Relaxed structures: In0.4375Ga0.5625As0.4375Sb0.5625/In0.1875Al0.8125As0.125Sb0.875 on InAs(001)

Each layer is strained to the substrate's lattice, and an alloy is one quasirandom cell.

A superlattice of the two layers (Al20As14Ga15In13Sb34), relaxed in r2SCAN:
96
Lattice="8.6069 0 0 0 8.6069 0 0 0 37.0445" pbc="T T T"
Ga 4.361 4.148 0.569
In 8.524 4.306 0.608
Ga 4.308 0.116 0.733
Ga 8.58 0.046 0.81
As 2.165 0.126 2.098
Sb 2.243 4.186 2.107
As 6.419 0.046 2.179
Sb 6.335 4.279 2.299
In 2.236 6.553 3.592
Ga 6.36 6.61 3.632
Ga 6.486 2.016 3.719
Ga 2.115 2.057 3.656
As 0.018 2.071 5.007
Sb 8.518 6.486 5.113
Sb 4.279 2.091 5.256
Sb 4.38 6.512 5.383
In 8.566 4.144 6.634
In 0.061 0.113 6.775
Ga 4.349 4.259 6.81
Ga 4.231 0.046 6.923
As 2.211 0.054 8.314
Sb 2.191 4.292 8.317
Sb 6.39 0.128 8.416
Sb 6.423 4.167 8.454
In 2.112 6.59 9.924
In 2.194 2.062 10.02
In 6.52 6.486 10.024
Ga 6.424 2.106 10.122
As 8.528 2.034 11.448
As 4.392 2.097 11.575
As 0.039 6.625 11.553
Sb 4.285 6.483 11.693
In 0.008 4.3 12.838
Ga 8.58 0.067 12.998
Ga 4.317 4.143 12.976
Ga 4.341 0.136 13.133
As 2.115 0.165 14.383
As 6.502 0.056 14.484
Sb 2.214 4.176 14.515
Sb 6.412 4.296 14.534
In 2.178 6.615 15.901
Ga 6.443 6.592 15.896
Ga 2.065 2.019 16.03
Ga 6.544 2.062 15.986
As 8.586 2.147 17.426
Sb 4.328 2.058 17.492
Sb 8.513 6.43 17.505
Sb 4.413 6.559 17.57
Al 8.582 4.147 18.896
Al 4.328 4.286 18.941
In 8.506 0.111 19.132
Al 4.437 0.032 19.215
Sb 6.458 4.247 20.52
Sb 2.148 4.254 20.469
Sb 2.235 0.037 20.697
As 6.377 0.055 20.747
Al 6.452 6.504 22.002
Al 2.136 6.388 22.071
Al 6.343 2.115 22.157
Al 2.271 2.214 22.205
As 4.319 2.24 23.627
Sb 8.599 2.227 23.614
Sb 4.314 6.355 23.58
Sb 8.58 6.373 23.601
In 4.298 0.068 25.173
Al 4.317 4.202 25.15
Al 8.593 4.297 25.258
In 0.006 8.602 25.272
Sb 2.186 4.287 26.786
Sb 6.42 4.285 26.786
Sb 2.179 0.005 26.986
Sb 6.428 0.004 26.977
Al 6.436 2.205 28.441
Al 2.184 6.404 28.444
Al 6.424 6.391 28.424
Al 2.17 2.195 28.461
Sb 4.317 2.173 30.044
Sb 8.593 2.25 29.977
Sb 4.317 6.434 30.042
Sb 8.595 6.355 29.973
In 8.517 0.009 31.644
Al 4.3 4.307 31.625
Al 8.599 4.293 31.648
Al 4.396 8.606 31.592
Sb 2.27 0.015 33.17
As 6.316 0.015 33.152
Sb 2.162 4.285 33.216
Sb 6.431 4.3 33.206
Al 6.313 2.015 34.647
Al 6.392 6.606 34.604
Al 2.183 6.488 34.718
Al 2.28 2.115 34.786
Sb 8.556 2.014 36.104
Sb 8.562 6.629 36.147
As 4.346 2.09 36.198
Sb 4.324 6.478 36.283
